Relaxed point defects in AgCuZnSiS4 (I-4)

Each is one defect in a periodic cell, named by the atoms that it adds and removes. Nearby atoms may have rearranged, and its site needn't be the most stable one. Unless it was free, the lattice is the bulk crystal's, which may come from another functional.

One S vacancy (Ag6Cu6S23Si6Zn6, charge +2), loosely relaxed in r2SCAN:
47
Lattice="2.6453 -7.936 -5.5143 -2.6453 7.936 -5.5143 10.5813 0 0" pbc="T T T"
Ag 0.036 0.009 -10.947
S 8.988 -1.28 -9.61
S 6.752 1.334 -9.579
S 3.787 -1.324 -9.532
S 1.521 1.336 -9.498
Zn 10.419 -2.564 -8.323
Zn 5.322 -2.542 -8.279
Si 2.647 -0.007 -8.275
Si 7.892 0.038 -8.317
Zn 5.316 2.626 -8.254
Zn -0.003 2.652 -8.273
S 4.137 -4.282 -7.089
S 9.208 1.182 -7.051
S 9.187 -4.121 -7.01
S 1.346 -1.21 -7.045
S 6.669 -1.141 -7.002
S 4.007 1.05 -7.004
S 1.311 4.145 -7.018
S 6.628 4.202 -7.02
Cu 10.251 -0.385 -5.874
Ag 2.979 2.857 -5.795
Ag 2.629 -2.902 -5.713
Cu 10.545 -5.238 -5.525
Cu 5.321 -0.079 -5.487
Ag 7.877 2.651 -5.519
Cu 5.208 5.244 -5.527
Cu 0.005 5.315 -5.49
Cu 5.388 -5.356 -5.432
Ag 8.111 -2.451 -5.402
S 6.544 -3.969 -4.062
S 4.161 -1.504 -4.14
S 11.713 -3.934 -4.005
S 6.395 1.325 -4.026
S -1.214 4.004 -3.99
S 4.096 3.96 -3.984
S 9.584 -1.102 -3.912
Si 5.331 -2.732 -2.808
Zn 7.854 0.026 -2.761
Si 5.271 2.641 -2.765
Si 10.612 -2.604 -2.742
Zn 3.058 -0.41 -2.49
Si -0.42 3.178 -2.248
S 6.575 -1.528 -1.533
S 3.916 1.482 -1.541
S 1.323 -1.468 -1.438
S 9.26 1.503 -1.419
Ag 5.252 -0.017 -0.043

One S vacancy (Ag6Cu6S23Si6Zn6, charge -2), relaxed in r2SCAN:
47
Lattice="2.6453 -7.936 -5.5143 -2.6453 7.936 -5.5143 10.5813 0 0" pbc="T T T"
S 3.819 -1.275 -9.555
S 8.995 -1.262 -9.636
S 1.535 1.34 -9.606
S 6.764 1.343 -9.606
Zn 5.281 -2.652 -8.259
Zn 10.473 -2.534 -8.34
Si 2.675 0.051 -8.3
Si 7.924 0.068 -8.33
Zn 0.074 2.652 -8.251
Zn 5.282 2.563 -8.245
S 9.179 -4.091 -7.07
S 6.632 -1.096 -7.06
S 1.248 -1.03 -7.112
S 9.269 1.12 -7.075
S 3.872 1.204 -6.954
S 6.609 4.126 -7.005
S 3.87 -3.957 -6.928
S 1.496 4.03 -6.933
Cu 5.275 -5.204 -5.612
Cu 10.578 -5.241 -5.592
Cu 0.093 5.231 -5.561
Ag 2.501 -2.468 -5.454
Ag 7.97 -2.529 -5.455
Cu 5.28 0.038 -5.549
Ag 8.042 2.624 -5.529
Cu 5.186 5.208 -5.47
Cu 0.831 -0.273 -5.004
Ag 1.925 1.968 -4.378
S 3.967 3.822 -4.109
S 6.533 -4.031 -4.042
S 11.714 -3.982 -3.995
S 4.353 -1.464 -4.035
S 9.562 -1.248 -4.004
S 6.423 1.361 -4.027
S -1.264 4.16 -4.046
Zn 2.465 -0.248 -3.259
Si 0.096 2.816 -2.963
Si 5.208 2.648 -2.779
Si 5.39 -2.753 -2.74
Si 10.589 -2.657 -2.715
Zn 7.989 0.09 -2.743
S 3.889 1.503 -1.584
S 9.324 1.632 -1.587
S 1.37 -1.554 -1.501
S 6.675 -1.514 -1.518
Ag 0.004 0.044 -0.112
Ag 5.248 0.029 -0.14

One S vacancy (Ag6Cu6S23Si6Zn6, charge +1, atomic moments summing to 0.6 μB), relaxed in r2SCAN:
47
Lattice="2.6453 -7.936 -5.5143 -2.6453 7.936 -5.5143 10.5813 0 0" pbc="T T T"
Ag 0.03 0.023 -10.937
S 9 -1.291 -9.592
S 6.77 1.333 -9.574
S 3.792 -1.305 -9.541
S 1.526 1.359 -9.515
Zn 10.494 -2.591 -8.376
Si 2.649 0.015 -8.291
Si 7.884 0.015 -8.314
Zn -0.009 2.642 -8.271
Zn 5.341 2.634 -8.264
Zn 5.248 -2.605 -8.242
Si 1.98 -4.554 -7.565
S 4.094 -4.318 -7.154
S 1.378 -1.18 -7.05
S 9.207 -4.138 -7.033
S 6.645 -1.167 -7.017
S 4.019 1.07 -7.021
S 9.198 1.159 -7.05
S 1.313 4.147 -7.02
S 6.631 4.196 -7.017
Cu 10.254 -0.405 -5.878
Ag 2.99 2.869 -5.798
Cu 10.596 -5.294 -5.569
Ag 2.706 -2.826 -5.633
Cu 5.328 -5.284 -5.469
Cu 5.319 -0.077 -5.504
Ag 7.887 2.641 -5.514
Cu 5.222 5.243 -5.516
Cu -0.002 5.323 -5.498
Ag 8.105 -2.493 -5.444
S 6.541 -3.973 -4.056
S 4.186 -1.468 -4.092
S 11.713 -3.955 -4.002
S 6.383 1.317 -4.035
S -1.21 3.995 -4.043
S 4.102 3.96 -3.979
S 9.561 -1.154 -3.939
Si 5.345 -2.733 -2.794
Si 10.614 -2.623 -2.752
Zn 7.867 0.047 -2.753
Si 5.272 2.635 -2.766
Zn 3.075 -0.405 -2.427
S 6.595 -1.533 -1.53
S 9.273 1.414 -1.477
S 3.934 1.495 -1.511
S 1.311 -1.47 -1.447
Ag 5.281 -0.019 -0.043

One S vacancy (Ag6Cu6S23Si6Zn6, charge -1, atomic moments summing to 0.6 μB), relaxed in r2SCAN:
47
Lattice="2.6453 -7.936 -5.5143 -2.6453 7.936 -5.5143 10.5813 0 0" pbc="T T T"
S 9.012 -1.296 -9.615
S 1.523 1.337 -9.586
S 6.753 1.337 -9.589
S 3.808 -1.261 -9.528
Zn 5.291 -2.639 -8.271
Zn 10.5 -2.581 -8.312
Si 2.667 0.064 -8.275
Si 7.929 0.054 -8.325
Zn 0.047 2.645 -8.243
Zn 5.26 2.599 -8.242
S 9.173 -4.135 -7.065
S 6.629 -1.109 -7.055
S 1.266 -1.038 -7.061
S 9.266 1.107 -7.063
S 3.901 -4.023 -6.971
S 6.619 4.149 -7.015
S 3.851 1.228 -6.92
S 1.462 4.05 -6.94
Cu 5.285 -5.259 -5.606
Cu 10.571 -5.266 -5.584
Cu 5.28 0.032 -5.572
Cu 0.083 5.272 -5.561
Ag 2.52 -2.503 -5.487
Ag 7.988 -2.532 -5.466
Ag 8.029 2.634 -5.542
Cu 5.186 5.233 -5.491
Cu 0.811 -0.213 -4.962
Ag 1.952 2.048 -4.487
S 6.503 -3.998 -4.06
S 4.276 -1.427 -4.051
S 6.423 1.351 -4.054
S 3.976 3.829 -4.122
S 11.723 -3.985 -4.01
S 9.582 -1.239 -4.013
S -1.201 4.107 -4.048
Zn 2.537 -0.1 -3.106
Si 0.091 2.75 -2.925
Si 5.347 -2.73 -2.754
Zn 7.975 0.07 -2.772
Si 5.214 2.632 -2.81
Si 10.605 -2.656 -2.735
S 3.882 1.459 -1.61
S 9.327 1.596 -1.595
S 1.378 -1.515 -1.527
S 6.655 -1.507 -1.544
Ag -0.001 0.026 -0.082
Ag 5.261 0.015 -0.117

One Ag vacancy (Ag5Cu6S24Si6Zn6, charge -1), relaxed in r2SCAN:
47
Lattice="2.6453 -7.936 -5.5143 -2.6453 7.936 -5.5143 10.5813 0 0" pbc="T T T"
S 9.185 -1.182 -9.627
S 1.398 1.179 -9.629
S 3.781 -1.322 -9.541
S 6.804 1.325 -9.54
Zn 5.289 -2.647 -8.277
Zn 10.561 -2.58 -8.329
Si 2.606 0.02 -8.319
Si 7.976 -0.021 -8.32
Zn 0.023 2.576 -8.327
Zn 5.291 2.645 -8.277
S 3.97 -4.159 -7.019
S 9.295 -4.162 -7.033
S 1.346 -1.14 -7.006
S 6.636 -1.138 -7.033
S 3.947 1.135 -7.032
S 9.236 1.136 -7.006
S 1.29 4.16 -7.032
S 6.613 4.155 -7.02
Cu 10.652 -5.334 -5.551
Cu 5.225 -5.348 -5.475
Ag 2.657 -2.655 -5.501
Ag 7.939 -2.678 -5.528
Cu 0.002 -0.005 -5.517
Cu 5.293 0 -5.523
Ag 2.643 2.674 -5.527
Ag 7.926 2.652 -5.504
Cu -0.059 5.339 -5.547
Cu 5.353 5.346 -5.474
S 6.396 -3.978 -4.025
S 11.721 -3.965 -4.001
S 4.137 -1.305 -3.996
S 9.441 -1.346 -4.028
S 1.141 1.341 -4.029
S 6.446 1.304 -3.995
S -1.136 3.961 -4.004
S 4.186 3.979 -4.026
Si 5.28 -2.642 -2.757
Si 5.302 2.642 -2.757
Si 10.61 -2.619 -2.729
Zn 2.57 -0.03 -2.697
Zn 8.012 0.026 -2.697
Si -0.026 2.616 -2.731
S 6.618 -1.521 -1.5
S 3.965 1.518 -1.503
S 1.184 -1.418 -1.406
S 9.4 1.415 -1.408
Ag 5.292 0.003 -0.012

One Si vacancy (Ag6Cu6S24Si5Zn6, charge -4), relaxed in r2SCAN:
47
Lattice="2.6453 -7.936 -5.5143 -2.6453 7.936 -5.5143 10.5813 0 0" pbc="T T T"
S 1.537 1.322 -9.557
S 3.81 -1.306 -9.541
S 9.057 -1.28 -9.518
S 6.762 1.345 -9.475
Zn 10.668 -2.71 -8.464
Si 2.644 -0.022 -8.293
Si 7.945 0.027 -8.259
Zn 0 2.644 -8.295
Zn 5.292 2.643 -8.194
Zn 5.244 -2.714 -8.123
S 1.315 -1.153 -7.073
S 4.035 -4.141 -6.985
S 9.241 -4.136 -7.049
S 6.639 -1.104 -7
S 3.941 1.13 -6.998
S 9.273 1.137 -7.004
S 1.309 4.152 -7.004
S 6.644 4.157 -6.999
Ag 2.686 -2.699 -5.594
Ag 7.947 -7.905 -5.518
Cu 10.566 -5.366 -5.538
Cu 5.331 -5.211 -5.547
Ag 7.925 -2.683 -5.524
Cu 0.119 -0.002 -5.5
Cu 5.275 -0.003 -5.5
Cu -0.133 5.294 -5.512
Cu 5.311 5.289 -5.5
Ag 2.565 2.607 -5.439
Ag 8.023 2.687 -5.437
S 6.467 -3.99 -3.957
S 11.696 -3.963 -4.043
S 4.172 -1.367 -4.004
S 9.414 -1.341 -4.028
S 1.118 1.305 -4.029
S 6.424 1.315 -4.024
S -1.11 3.986 -4.027
S 4.163 3.972 -4.024
Zn 2.56 0.063 -2.95
Si 10.581 -2.624 -2.781
Si 5.294 2.644 -2.774
Si 5.282 -2.672 -2.742
Zn 7.982 0.067 -2.603
S 1.324 -1.488 -1.56
S 6.59 -1.544 -1.482
S 3.991 1.486 -1.536
S 9.199 1.493 -1.473
Ag 10.541 0.061 -0.069

One Si vacancy (Ag6Cu6S24Si5Zn6, charge -3, atomic moments summing to 0.8 μB), relaxed in r2SCAN:
47
Lattice="2.6453 -7.936 -5.5143 -2.6453 7.936 -5.5143 10.5813 0 0" pbc="T T T"
S 1.527 1.32 -9.551
S 3.805 -1.302 -9.53
S 9.075 -1.298 -9.511
S 6.771 1.328 -9.482
Zn 10.669 -2.712 -8.42
Si 2.647 -0.012 -8.284
Si 7.945 0.007 -8.257
Zn 0.001 2.644 -8.286
Zn 5.292 2.645 -8.209
Zn 5.246 -2.712 -8.135
S 4.02 -4.173 -7.036
S 9.252 -4.151 -7.034
S 1.344 -1.167 -7.038
S 6.631 -1.115 -6.996
S 3.949 1.139 -6.996
S 9.267 1.127 -7
S 1.315 4.162 -6.999
S 6.636 4.151 -6.996
Cu 10.571 -5.387 -5.555
Cu 5.313 -5.191 -5.558
Ag 2.735 -2.737 -5.594
Ag 7.933 -7.911 -5.529
Ag 7.94 -2.672 -5.531
Cu 0.121 0.005 -5.518
Cu 5.281 -0.005 -5.499
Ag 2.567 2.592 -5.458
Ag 8.018 2.699 -5.458
Cu -0.125 5.284 -5.52
Cu 5.303 5.293 -5.499
S 6.46 -3.972 -3.965
S 11.706 -3.965 -4.036
S 4.154 -1.35 -3.997
S 9.422 -1.344 -4.016
S 1.121 1.296 -4.038
S 6.426 1.319 -4.022
S -1.118 3.993 -4.036
S 4.159 3.97 -4.021
Zn 2.559 0.065 -2.906
Si 10.581 -2.633 -2.771
Si 5.293 2.645 -2.777
Si 5.283 -2.653 -2.741
Zn 7.982 0.066 -2.618
S 1.302 -1.479 -1.524
S 6.597 -1.531 -1.48
S 3.978 1.504 -1.52
S 9.211 1.526 -1.522
Ag 10.494 0.093 -0.076

One interstitial S atom (Ag6Cu6S25Si6Zn6, charge -2), relaxed in r2SCAN:
49
Lattice="2.6453 -7.936 -5.5143 -2.6453 7.936 -5.5143 10.5813 0 0" pbc="T T T"
S 1.503 1.361 -9.6
S 6.718 1.37 -9.608
S 3.756 -1.234 -9.506
S 8.9 -1.164 -9.505
Zn 10.31 -2.915 -8.56
Zn 0.029 2.75 -8.389
Zn 5.322 2.764 -8.36
Si 2.604 0.092 -8.284
Si 7.861 0.168 -8.265
Zn 5.027 -2.485 -7.997
S 6.796 4.199 -7.364
S 1.193 -1.032 -7.176
S 9.233 1.344 -7.105
S 6.601 -1 -6.96
S 3.986 1.211 -7.046
S 1.339 4.131 -7.014
S 9.26 -4.16 -6.883
S 3.858 -4.182 -6.779
Ag 2.616 -2.283 -5.7
Cu 5.378 -5.362 -5.583
Cu -0.002 0.217 -5.611
Cu 10.658 -5.334 -5.516
Ag 7.926 -2.548 -5.524
Cu 5.259 0.074 -5.461
Ag 2.735 2.671 -5.509
Cu 0.031 5.323 -5.518
Ag 7.989 7.755 -5.48
Ag 8.232 2.02 -5.017
Cu 4.758 5.315 -5.019
S 6.383 3.726 -4.669
S 1.322 -3.902 -4.261
S 9.579 -1.261 -4.183
S 6.409 -3.936 -4.092
S 4.146 -1.364 -3.988
S 1.219 1.312 -3.96
S -0.948 3.92 -3.968
S 6.441 0.891 -3.675
S 3.649 3.981 -3.615
Si 10.709 -2.657 -3.002
Si 5.449 2.774 -2.935
Si 5.311 -2.681 -2.757
Zn 2.756 0.051 -2.677
Si 0.089 2.614 -2.677
Zn 8.138 -0.25 -2.637
S 1.377 -1.53 -1.593
S 9.337 1.424 -1.459
S 4.097 1.511 -1.495
S 6.719 -1.744 -1.429
Ag 5.359 -0.131 -0.108

One interstitial S atom (Ag6Cu6S25Si6Zn6, charge -1, atomic moments summing to 0.8 μB), relaxed in r2SCAN:
49
Lattice="2.6453 -7.936 -5.5143 -2.6453 7.936 -5.5143 10.5813 0 0" pbc="T T T"
S 1.507 1.376 -9.587
S 6.74 1.353 -9.6
S 3.74 -1.228 -9.53
S 8.978 -1.167 -9.514
Zn 10.364 -2.872 -8.462
Zn 0.031 2.745 -8.374
Si 2.608 0.093 -8.28
Si 7.87 0.132 -8.27
Zn 5.337 2.748 -8.338
Zn 5.031 -2.47 -8.057
S 6.81 4.179 -7.315
S 1.223 -1.045 -7.146
S 9.243 1.298 -7.104
S 6.606 -1.037 -6.982
S 3.999 1.198 -7.04
S 1.33 4.142 -7.004
S 9.248 -4.166 -6.868
S 3.894 -4.171 -6.846
Ag 2.642 -2.342 -5.684
Cu 5.376 -5.344 -5.576
Cu -0.01 0.184 -5.609
Cu 10.655 -5.326 -5.503
Ag 7.914 -2.557 -5.503
Cu 5.267 0.047 -5.472
Ag 2.698 2.64 -5.534
Cu 0.006 5.325 -5.523
Ag -2.567 7.817 -5.506
Ag 8.184 2.098 -5.082
Cu 4.838 5.323 -5.038
S 6.331 3.706 -4.596
S 1.313 -3.908 -4.236
S 9.56 -1.276 -4.159
S 6.417 -3.945 -4.066
S 4.155 -1.357 -3.986
S 1.193 1.318 -3.98
S -0.997 3.934 -3.99
S 6.471 0.925 -3.732
S 3.672 3.985 -3.683
Si 10.706 -2.656 -2.98
Si 5.416 2.737 -2.87
Si 5.3 -2.687 -2.755
Zn 2.721 0.036 -2.704
Si 0.071 2.622 -2.699
Zn 8.137 -0.228 -2.637
S 1.368 -1.523 -1.588
S 4.072 1.505 -1.515
S 9.326 1.453 -1.469
S 6.697 -1.701 -1.43
Ag 5.348 -0.099 -0.093

One interstitial Si atom (Ag6Cu6S24Si7Zn6, charge +4), relaxed in r2SCAN:
49
Lattice="2.6453 -7.936 -5.5143 -2.6453 7.936 -5.5143 10.5813 0 0" pbc="T T T"
Ag 10.444 -0.133 -10.918
Ag 5.549 -0.286 -10.798
S 3.691 -1.325 -9.637
S 1.437 1.295 -9.61
S 8.928 -1.456 -9.487
S 6.81 1.342 -9.519
Zn 10.562 -2.697 -8.366
Si 2.613 0.033 -8.356
Si 7.96 0.046 -8.267
Zn 5.269 2.638 -8.308
Zn 0.029 2.651 -8.307
Zn 5.263 -2.098 -8.226
S 1.395 -1.273 -7.174
S 3.961 1.108 -7.085
S 1.339 4.178 -7.084
S 3.915 -4.099 -6.997
S 9.34 1.124 -7.044
S 6.538 4.16 -7.04
S 9.312 -4.097 -6.928
S 6.716 -1.048 -6.887
Cu 10.418 -0.443 -5.86
Cu 5.451 5.715 -5.849
Ag 2.661 2.65 -5.716
Ag 7.939 2.641 -5.708
Cu 10.585 -5.293 -5.485
Cu 5.309 0.113 -5.532
Cu -0.008 5.172 -5.532
Cu 5.292 -5.292 -5.43
Ag 8.083 -2.519 -5.405
Ag 2.39 -2.362 -5.279
S 6.504 -3.944 -4.098
S 4.249 -1.321 -4.121
S 6.481 1.413 -4.073
S -1.183 3.872 -4.076
S 11.711 -3.991 -4.003
S 9.597 -1.194 -3.974
S 1.331 1.418 -3.748
S 3.971 3.873 -3.746
Zn 7.963 0.048 -2.851
Si 5.328 -2.681 -2.843
Si 10.561 -2.696 -2.75
Zn 2.671 -0.546 -2.717
Si -0.228 2.641 -2.686
Si 5.525 2.645 -2.685
Si 2.65 2.645 -2.604
S 6.551 -1.38 -1.659
S 4.027 1.452 -1.479
S 1.229 -1.603 -1.373
S 9.215 1.447 -1.413

S in place of one Ag atom (Ag5Cu6S25Si6Zn6, charge +1), loosely relaxed in r2SCAN:
48
Lattice="2.6453 -7.936 -5.5143 -2.6453 7.936 -5.5143 10.5813 0 0" pbc="T T T"
S 10.424 0.164 -10.305
S 3.799 -1.32 -9.574
S 6.806 1.296 -9.57
S 9.17 -1.304 -9.439
S 1.447 1.314 -9.403
Zn 5.279 -2.675 -8.294
Zn 5.319 2.647 -8.306
Zn 10.747 -2.825 -8.203
Si 2.722 -0.097 -8.217
Si 7.873 0.064 -8.203
Zn -0.127 2.788 -8.166
S 3.962 -4.2 -7.069
S 6.63 4.168 -7.073
S 9.247 -4.161 -7.006
S 1.345 -1.176 -6.998
S 6.604 -1.16 -7.016
S 3.971 1.145 -7.026
S 9.241 1.147 -6.975
S 1.337 4.179 -6.98
Cu 10.612 -5.339 -5.601
Cu -0.049 5.386 -5.609
Cu 5.182 -5.391 -5.485
Ag 2.695 -2.715 -5.519
Ag 7.852 -2.726 -5.49
Cu 0.008 -0.016 -5.522
Cu 5.282 -0.009 -5.524
Ag 2.729 2.723 -5.498
Ag 7.885 2.694 -5.512
Cu 5.419 5.358 -5.497
S 11.693 -3.995 -4.082
S 9.419 -1.365 -4.113
S 1.193 1.327 -4.116
S -1.076 3.966 -4.113
S 6.354 -4.062 -4.028
S 4.165 -1.35 -4.04
S 6.415 1.328 -4.05
S 4.24 4.051 -4.034
Si 0.013 2.598 -2.854
Si 5.284 -2.658 -2.768
Si 10.601 -2.621 -2.83
Zn 2.618 -0.039 -2.805
Zn 7.959 -0.018 -2.838
Si 5.305 2.641 -2.776
S 1.254 -1.465 -1.574
S 9.268 1.495 -1.636
S 6.648 -1.525 -1.542
S 3.947 1.508 -1.545
Ag 5.3 -0.001 -0.081

S in place of one Cu atom (Ag6Cu5S25Si6Zn6, charge +1), loosely relaxed in r2SCAN:
48
Lattice="2.6453 -7.936 -5.5143 -2.6453 7.936 -5.5143 10.5813 0 0" pbc="T T T"
S 9.005 -1.332 -9.677
S 1.594 1.318 -9.686
S 3.86 -1.35 -9.632
S 6.718 1.334 -9.646
Zn 10.554 -2.596 -8.417
Si 2.67 -0.044 -8.413
Si 7.918 0.038 -8.423
Zn 0.054 2.59 -8.439
Zn 5.316 -2.598 -8.298
Zn 5.275 2.587 -8.304
S 9.264 1.146 -7.268
S 1.299 -1.11 -7.249
S 9.21 -4.043 -7.084
S 6.666 -1.109 -7.071
S 3.929 1.103 -7.07
S 1.371 4.031 -7.087
S 3.946 -4.063 -6.982
S 6.628 4.074 -6.994
Ag 2.541 -2.441 -5.606
Cu 5.297 -0.007 -5.583
Ag 8.01 2.464 -5.599
Cu 5.332 -5.184 -5.539
Cu 10.464 -5.165 -5.519
Ag 8.065 -2.428 -5.455
Ag 2.523 2.423 -5.461
Cu 0.118 5.152 -5.517
Cu 5.245 5.193 -5.535
S 10.517 0.034 -4.706
S 6.543 -3.92 -4.091
S 11.738 -3.904 -4.08
S 4.203 -1.378 -4.053
S -1.15 3.896 -4.071
S 4.042 3.913 -4.095
S 6.385 1.359 -4.043
S 9.374 -1.296 -3.616
S 1.19 1.279 -3.641
Si 5.323 -2.72 -2.8
Si 5.26 2.71 -2.804
Si 10.703 -2.786 -2.618
Zn 2.906 -0.207 -2.56
Si -0.11 2.776 -2.61
Zn 7.679 0.192 -2.539
S 6.586 -1.583 -1.49
S 3.973 1.583 -1.51
S 1.384 -1.58 -1.395
S 9.208 1.569 -1.387
Ag 5.266 0.003 -0.126
Ag 0.007 -0.009 -0.016

S in place of one Si atom (Ag6Cu6S25Si5Zn6, charge +1, atomic moments summing to 0.8 μB), loosely relaxed in r2SCAN:
48
Lattice="2.6453 -7.936 -5.5143 -2.6453 7.936 -5.5143 10.5813 0 0" pbc="T T T"
Ag 5.231 -0.012 -11.001
Ag 0.078 -0.11 -10.913
S 3.789 -1.363 -9.476
S 9.036 -1.343 -9.518
S 1.546 1.314 -9.504
S 6.737 1.318 -9.498
Zn 10.58 -2.641 -8.276
Si 7.931 0.014 -8.265
Zn -0.016 2.674 -8.313
Zn 5.37 -2.637 -8.201
Si 2.659 -0.016 -8.241
Zn 5.27 2.664 -8.233
S 9.304 -4.19 -7.016
S 1.329 -1.16 -6.984
S 6.659 -1.111 -6.968
S 3.967 1.126 -6.976
S 9.27 1.165 -7.044
S 1.301 4.149 -7.027
S 6.622 4.19 -7.03
S 4.211 -4.085 -6.859
Ag 2.7 -2.717 -5.567
Ag 8.003 -2.671 -5.55
Ag 7.843 2.593 -5.571
Cu -0.001 5.391 -5.579
Cu 10.591 -5.427 -5.519
Cu 5.311 -0.004 -5.495
Cu 10.577 0.011 -5.534
Ag 2.673 2.679 -5.536
Cu 5.271 5.271 -5.537
Cu 5.396 -5.288 -5.434
S -1.196 4.029 -4.231
S 11.696 -3.964 -4.068
S 1.05 1.427 -4.112
S 6.457 -3.905 -3.99
S 4.112 -1.305 -4.032
S 9.426 -1.296 -4.026
S 6.452 1.302 -3.996
S 4.173 3.953 -4.015
S -0.089 2.747 -2.901
Si 5.248 -2.615 -2.753
Si 10.577 -2.633 -2.81
Zn 2.625 0.059 -2.788
Si 5.315 2.638 -2.766
Zn 7.904 -0.037 -2.673
S 1.315 -1.464 -1.567
S 6.547 -1.526 -1.457
S 3.98 1.496 -1.512
S 9.188 1.256 -1.293

Ag in place of one S atom (Ag7Cu6S23Si6Zn6, charge +1), relaxed in r2SCAN:
48
Lattice="2.6453 -7.936 -5.5143 -2.6453 7.936 -5.5143 10.5813 0 0" pbc="T T T"
S 9.068 -1.283 -9.585
S 6.758 1.355 -9.552
S 3.826 -1.245 -9.53
S 1.507 1.335 -9.547
Zn 10.586 -2.644 -8.376
Zn 5.301 -2.611 -8.283
Si 2.658 0.046 -8.276
Si 7.909 0.024 -8.334
Zn 5.287 2.635 -8.207
Zn 0.08 2.676 -8.249
S 9.254 -4.096 -7.06
S 1.391 -1.228 -7.075
S 9.222 1.163 -7.068
S 3.989 -4.07 -6.995
S 6.613 -1.1 -7.037
S 6.654 4.18 -6.99
S 3.843 1.224 -6.91
S 1.442 4.104 -6.942
Cu 10.202 -0.503 -5.957
Cu 5.288 0.058 -5.572
Cu 0.094 5.346 -5.557
Cu 5.284 -5.238 -5.495
Cu 10.54 -5.231 -5.511
Ag 7.994 -2.546 -5.534
Ag 7.975 2.66 -5.491
Cu 5.272 5.273 -5.486
Ag 2.657 -2.63 -5.435
Ag 2.332 2.351 -5.074
S 4.079 3.929 -4.077
S -1.085 4.029 -4.1
S 6.524 -3.955 -4.03
S 11.743 -3.974 -3.998
S 4.266 -1.375 -4.033
S 9.497 -1.261 -3.962
S 6.412 1.359 -4.037
Ag 0.686 0.636 -3.862
Si 0.086 2.745 -2.813
Si 5.282 2.696 -2.792
Si 5.377 -2.691 -2.73
Si 10.644 -2.669 -2.726
Zn 7.896 0.121 -2.696
Zn 2.966 -0.113 -2.645
S 1.37 -1.453 -1.507
S 6.668 -1.499 -1.497
S 3.985 1.577 -1.479
S 9.266 1.641 -1.52
Ag 5.315 0.005 -0.067
Ag -0.027 0.082 -0.066

Ag in place of one S atom (Ag7Cu6S23Si6Zn6, charge -1), relaxed in r2SCAN:
48
Lattice="2.6453 -7.936 -5.5143 -2.6453 7.936 -5.5143 10.5813 0 0" pbc="T T T"
S 3.792 -1.32 -9.553
S 9.066 -1.192 -9.602
S 1.497 1.32 -9.556
S 6.734 1.348 -9.541
Zn 10.523 -2.508 -8.334
Si 2.668 0.02 -8.314
Si 7.884 0.04 -8.321
Zn 5.231 -2.689 -8.248
Zn 5.308 2.644 -8.249
Zn 0.09 2.682 -8.223
S 3.887 -4.16 -7.048
S 9.233 -4.001 -7.011
S 1.416 -1.194 -7.046
S 6.607 -1.126 -7.045
S 3.966 1.148 -7.043
S 9.201 1.162 -7.047
S 6.637 4.18 -7.004
S 1.509 4.009 -6.89
Cu 10.173 -0.53 -5.956
Cu 5.263 -5.258 -5.557
Cu 0.065 5.235 -5.585
Cu 5.292 0.015 -5.506
Ag 7.955 2.668 -5.478
Cu 5.318 5.286 -5.461
Ag 2.66 7.879 -5.54
Cu 10.462 -5.142 -5.42
Ag 2.695 -2.676 -5.448
Ag 7.991 -2.46 -5.421
Ag 2.716 2.102 -5.027
S -1.273 4.155 -4.053
S 6.534 -4.011 -4.046
S 11.739 -3.952 -3.955
S 4.332 -1.492 -4.011
Ag 0.698 0.758 -3.994
S 6.41 1.37 -3.986
S 4.126 3.969 -4.033
S 9.521 -1.191 -3.894
Zn 2.99 0.253 -3.217
Si -0.183 2.668 -2.874
Si 5.399 -2.759 -2.712
Si 10.676 -2.616 -2.665
Si 5.298 2.73 -2.716
Zn 7.889 0.134 -2.623
S 1.448 -1.472 -1.537
S 6.667 -1.538 -1.478
S 4.058 1.554 -1.455
S 9.11 1.656 -1.361
Ag 0.052 0.069 -0.198

Ag in place of one S atom (Ag7Cu6S23Si6Zn6, charge -3), loosely relaxed in r2SCAN:
48
Lattice="2.6453 -7.936 -5.5143 -2.6453 7.936 -5.5143 10.5813 0 0" pbc="T T T"
S 8.969 -1.219 -9.663
S 6.617 1.321 -9.672
S 3.804 -1.4 -9.637
S 1.505 1.339 -9.394
Zn 10.445 -2.504 -8.395
Si 2.711 -0.053 -8.398
Si 7.708 -0.015 -8.406
Zn 5.32 2.731 -8.36
Zn 5.168 -2.795 -8.3
S 4.074 1.11 -7.19
S 8.97 1.078 -7.171
S 1.501 -1.343 -7.148
S 6.496 -1.249 -7.128
S 6.606 4.231 -7.076
S 3.863 -4.144 -6.975
S 9.169 -3.991 -7.046
S 1.643 4.245 -6.85
Zn 0.9 1.959 -6.666
Cu 10.368 -0.343 -6.18
Ag 2.723 -7.782 -5.575
Ag 7.963 2.679 -5.588
Cu -0.047 5.193 -5.608
Cu 5.202 -5.276 -5.456
Cu 5.298 0.007 -5.544
Cu 5.268 5.261 -5.524
Cu 10.396 -5.065 -5.425
Ag 8.032 -2.342 -5.441
Ag 2.697 -2.687 -5.296
Ag 3.058 1.78 -5.023
Ag 0.692 1.04 -4.254
S 6.517 -3.901 -4.095
S 4.083 3.911 -4.092
S 11.641 -3.907 -3.951
S 4.301 -1.352 -3.979
S 9.589 -1.017 -4.006
S 6.413 1.404 -4.013
S -1.327 4.104 -4.046
Zn 2.685 0.171 -3.006
Si 10.626 -2.537 -2.782
Si -0.172 2.657 -2.794
Si 5.422 -2.628 -2.735
Zn 7.995 0.227 -2.708
Si 5.252 2.712 -2.736
S 6.776 -1.417 -1.576
S 1.358 -1.448 -1.495
S 4.007 1.601 -1.421
S 9.099 1.688 -1.301
Ag 5.237 -0.138 -0.154
